Relaxed structures from a DFT study of these cases:
- pseudomorphic Fe on Rh(111)
- Fe (Im-3m)

They can include metastable forms and reference structures, such as a clean host or a free molecule. Learned potentials proposed many of the starting structures, and made any amorphous part.

Whole layers (FeRh8, net moment 3.7 μB), relaxed in r2SCAN+rVV10 with the first 2 atoms held:
9
Lattice="2.6787 0 0 1.3393 2.3198 0 0 0 37.3" pbc="T T F"
Rh 1.339 0.773 2
Rh 2.679 1.547 4.187
Rh 0.001 0 6.354
Rh 1.34 0.773 8.551
Rh 2.68 1.546 10.741
Rh 1.341 2.319 12.924
Rh 1.341 0.772 15.098
Rh 2.681 1.546 17.337
Fe 1.341 2.319 19.397

Whole layers (FeRh8, net moment 3.7 μB), relaxed in r2SCAN+rVV10 with the first 2 atoms held:
9
Lattice="2.6787 0 0 1.3393 2.3198 0 0 0 37.3" pbc="T T F"
Rh 1.339 0.773 2
Rh 2.679 1.547 4.187
Rh 0 0 6.355
Rh 1.339 0.773 8.553
Rh 2.679 1.546 10.742
Rh 0 0 12.927
Rh 1.34 0.773 15.108
Rh 2.679 1.546 17.328
Fe 1.34 0.773 19.384

Whole layers (FeRh8, net moment 2.9 μB), relaxed in PBEsol with the first 2 atoms held:
9
Lattice="2.673 0 0 1.3365 2.3149 0 0 0 37.2213" pbc="T T F"
Rh 1.337 0.772 1.996
Rh 2.673 1.543 4.178
Rh 0 0 6.34
Rh 1.336 0.772 8.533
Rh 2.673 1.543 10.716
Rh 2.673 0 12.898
Rh 1.336 0.772 15.078
Rh 2.673 1.543 17.277
Fe 1.336 0.772 19.301

Whole layers (FeRh8, net moment 3 μB), relaxed in rev-vdW-DF2 with the first 2 atoms held:
9
Lattice="2.6953 0 0 1.3476 2.3342 0 0 0 37.5313" pbc="T T F"
Rh 1.348 0.778 2.012
Rh 2.695 1.556 4.213
Rh 0 0 6.392
Rh 1.348 0.778 8.604
Rh 2.695 1.556 10.805
Rh 0 0 13.004
Rh 1.348 0.778 15.202
Rh 2.695 1.556 17.422
Fe 1.348 0.778 19.47

Whole layers (FeRh8, net moment 3.1 μB), relaxed in RPBE with the first 2 atoms held:
9
Lattice="2.725 0 0 1.3625 2.36 0 0 0 37.946" pbc="T T F"
Rh 1.363 0.787 2.035
Rh 2.725 1.573 4.26
Rh 0 0 6.461
Rh 1.362 0.787 8.697
Rh 2.725 1.573 10.923
Rh 0 0 13.146
Rh 1.362 0.787 15.367
Rh 2.725 1.573 17.616
Fe 1.362 0.787 19.698

Whole layers (Fe2Rh8, net moment 6.8 μB), relaxed in r2SCAN+rVV10 with the first 2 atoms held:
10
Lattice="2.6787 0 0 1.3393 2.3198 0 0 0 37.3" pbc="T T F"
Rh 1.339 0.773 2
Rh 2.679 1.547 4.187
Rh 4.017 2.319 6.354
Rh 1.338 0.773 8.552
Rh 2.676 1.546 10.74
Rh 4.015 2.318 12.926
Rh 1.335 0.772 15.107
Rh 2.674 1.544 17.326
Fe 1.334 0.771 19.387
Fe 2.674 1.542 21.372

Whole layers (Fe2Rh8, net moment 5.3 μB), relaxed in PBEsol with the first 2 atoms held:
10
Lattice="2.673 0 0 1.3365 2.3149 0 0 0 37.2213" pbc="T T F"
Rh 1.337 0.772 1.996
Rh 2.673 1.543 4.178
Rh 1.337 2.314 6.34
Rh 1.337 0.771 8.532
Rh 2.673 1.541 10.715
Rh 1.337 2.313 12.899
Rh 1.337 0.771 15.077
Rh 2.673 1.547 17.273
Fe 1.336 0.793 19.323
Fe 2.673 0.709 21.239

Whole layers (Fe2Rh8, net moment 5.4 μB), relaxed in rev-vdW-DF2 with the first 2 atoms held:
10
Lattice="2.6953 0 0 1.3476 2.3342 0 0 0 37.5313" pbc="T T F"
Rh 1.348 0.778 2.012
Rh 2.695 1.556 4.213
Rh 2.695 0 6.392
Rh 1.348 0.778 8.603
Rh 2.695 1.555 10.805
Rh 1.348 2.334 13.006
Rh 1.348 0.779 15.202
Rh 2.695 1.561 17.418
Fe 1.348 0.8 19.488
Fe 2.694 0.717 21.432

Whole layers (Fe2Rh8, net moment 6 μB), relaxed in RPBE with the first 2 atoms held:
10
Lattice="2.725 0 0 1.3625 2.36 0 0 0 37.946" pbc="T T F"
Rh 1.363 0.787 2.035
Rh 2.725 1.573 4.26
Rh 0 0 6.461
Rh 1.362 0.787 8.697
Rh 2.725 1.573 10.923
Rh 0 0 13.147
Rh 1.362 0.787 15.367
Rh 2.725 1.573 17.621
Fe 1.362 0.787 19.704
Fe 2.725 0 21.667

Whole layers (Fe2Rh8, net moment 5.7 μB), relaxed in RPBE with the first 2 atoms held:
10
Lattice="2.725 0 0 1.3625 2.36 0 0 0 37.946" pbc="T T F"
Rh 1.363 0.787 2.035
Rh 2.725 1.573 4.26
Rh 2.725 0.001 6.461
Rh 1.362 0.788 8.697
Rh 2.724 1.574 10.923
Rh 2.724 0.001 13.149
Rh 1.362 0.788 15.368
Rh 2.724 1.581 17.611
Fe 1.362 0.821 19.72
Fe 2.724 0.704 21.725

Whole layers (Fe2Rh8, net moment 6 μB), relaxed in r2SCAN+rVV10 with the first 2 atoms held:
10
Lattice="2.6787 0 0 1.3393 2.3198 0 0 0 37.3" pbc="T T F"
Rh 1.339 0.773 2
Rh 2.679 1.547 4.187
Rh 0 0 6.354
Rh 1.339 0.773 8.552
Rh 2.679 1.546 10.741
Rh 1.339 2.319 12.927
Rh 1.339 0.772 15.107
Rh 2.679 1.545 17.333
Fe 1.339 0.772 19.381
Fe 1.339 2.319 21.335

Whole layers (Fe2Rh8, net moment 6.7 μB), relaxed in r2SCAN+rVV10 with the first 2 atoms held:
10
Lattice="2.6787 0 0 1.3393 2.3198 0 0 0 37.3" pbc="T T F"
Rh 1.339 0.773 2
Rh 2.679 1.547 4.187
Rh 2.678 0.001 6.354
Rh 1.339 0.774 8.552
Rh 2.678 1.548 10.741
Rh 2.677 0.001 12.926
Rh 1.338 0.775 15.107
Rh 2.677 1.548 17.332
Fe 1.338 0.775 19.38
Fe 2.677 0.001 21.335

Whole layers (Fe3Rh8, net moment 9.4 μB), relaxed in r2SCAN+rVV10 with the first 2 atoms held:
11
Lattice="2.6787 0 0 1.3393 2.3198 0 0 0 37.3" pbc="T T F"
Rh 1.339 0.773 2
Rh 2.679 1.547 4.187
Rh 0 0 6.354
Rh 1.339 0.773 8.552
Rh 2.679 1.547 10.74
Rh 0 0 12.927
Rh 1.339 0.773 15.107
Rh 2.679 1.546 17.33
Fe 1.34 0.772 19.381
Fe 1.342 2.317 21.373
Fe 2.679 1.539 23.35

Whole layers (Fe3Rh8, net moment 7.7 μB), relaxed in PBEsol with the first 2 atoms held:
11
Lattice="2.673 0 0 1.3365 2.3149 0 0 0 37.2213" pbc="T T F"
Rh 1.337 0.772 1.996
Rh 2.673 1.543 4.178
Rh 0 0 6.34
Rh 1.337 0.772 8.532
Rh 2.674 1.544 10.715
Rh 0.001 0.001 12.898
Rh 1.34 0.774 15.077
Rh 2.672 1.543 17.279
Fe 1.32 0.762 19.314
Fe 3.511 2.026 21.279
Fe 1.588 0.916 23.2

Whole layers (Fe3Rh8, net moment 7.9 μB), relaxed in rev-vdW-DF2 with the first 2 atoms held:
11
Lattice="2.6953 0 0 1.3476 2.3342 0 0 0 37.5313" pbc="T T F"
Rh 1.348 0.778 2.012
Rh 2.695 1.556 4.213
Rh 1.347 2.334 6.392
Rh 1.347 0.777 8.603
Rh 2.695 1.555 10.804
Rh 1.347 2.333 13.005
Rh 1.348 0.777 15.202
Rh 2.692 1.553 17.422
Fe 1.33 0.767 19.479
Fe 3.553 2.05 21.47
Fe 1.622 0.936 23.416

Whole layers (Fe3Rh8, net moment 8.3 μB), relaxed in RPBE with the first 2 atoms held:
11
Lattice="2.725 0 0 1.3625 2.36 0 0 0 37.946" pbc="T T F"
Rh 1.363 0.787 2.035
Rh 2.725 1.573 4.26
Rh 0.001 0.001 6.46
Rh 1.365 0.788 8.697
Rh 2.728 1.575 10.922
Rh 0.003 0.002 13.148
Rh 1.367 0.789 15.367
Rh 2.727 1.575 17.616
Fe 1.344 0.776 19.712
Fe 3.658 2.113 21.765
Fe 1.747 1.012 23.766

Whole layers (Fe3Rh8, net moment 9.4 μB), relaxed in r2SCAN+rVV10 with the first 2 atoms held:
11
Lattice="2.6787 0 0 1.3393 2.3198 0 0 0 37.3" pbc="T T F"
Rh 1.339 0.773 2
Rh 2.679 1.547 4.187
Rh 0 0 6.354
Rh 1.339 0.773 8.552
Rh 2.679 1.547 10.74
Rh 0 0 12.927
Rh 1.339 0.773 15.107
Rh 2.68 1.547 17.331
Fe 1.33 0.768 19.381
Fe 3.997 2.308 21.368
Fe 2.459 1.421 23.345

Whole layers (FeRh8, net moment 3.7 μB), relaxed in r2SCAN+rVV10 with the first 2 atoms held:
9
Lattice="2.6787 0 0 1.3393 2.3198 0 0 0 37.3" pbc="T T F"
Rh 1.339 0.773 2
Rh 2.679 1.547 4.187
Rh 0 0 6.355
Rh 1.34 0.773 8.553
Rh 2.679 1.546 10.741
Rh 0.001 0 12.915
Rh 1.34 0.773 15.144
Fe 2.679 1.547 17.231
Rh 0.001 0.001 19.229

Whole layers (FeRh8, net moment 3.3 μB), relaxed in r2SCAN+rVV10 with the first 2 atoms held:
9
Lattice="2.6787 0 0 1.3393 2.3198 0 0 0 37.3" pbc="T T F"
Rh 1.339 0.773 2
Rh 2.679 1.547 4.187
Rh 2.678 0 6.356
Rh 1.338 0.774 8.554
Rh 2.677 1.547 10.74
Rh 2.677 0.001 12.918
Rh 1.338 0.774 15.137
Fe 2.677 1.548 17.241
Rh 1.338 0.774 19.259

Whole layers (FeRh8, net moment 3 μB), relaxed in PBEsol with the first 2 atoms held:
9
Lattice="2.673 0 0 1.3365 2.3149 0 0 0 37.2213" pbc="T T F"
Rh 1.337 0.772 1.996
Rh 2.673 1.543 4.178
Rh 0 0 6.34
Rh 1.337 0.772 8.533
Rh 2.673 1.543 10.716
Rh 0 0 12.891
Rh 1.337 0.772 15.104
Fe 2.674 1.543 17.164
Rh 0 0 19.154

Whole layers (FeRh8, net moment 3.1 μB), relaxed in rev-vdW-DF2 with the first 2 atoms held:
9
Lattice="2.6953 0 0 1.3476 2.3342 0 0 0 37.5313" pbc="T T F"
Rh 1.348 0.778 2.012
Rh 2.695 1.556 4.213
Rh 0 0 6.393
Rh 1.348 0.778 8.604
Rh 2.696 1.556 10.804
Rh 0.001 0 12.997
Rh 1.348 0.778 15.229
Fe 2.696 1.556 17.308
Rh 0.001 0 19.319

Whole layers (FeRh8, net moment 3.4 μB), relaxed in RPBE with the first 2 atoms held:
9
Lattice="2.725 0 0 1.3625 2.36 0 0 0 37.946" pbc="T T F"
Rh 1.363 0.787 2.035
Rh 2.725 1.573 4.26
Rh 0 0 6.461
Rh 1.362 0.787 8.697
Rh 2.725 1.573 10.922
Rh 0 0 13.137
Rh 1.362 0.787 15.395
Fe 2.725 1.573 17.515
Rh 2.725 0 19.554
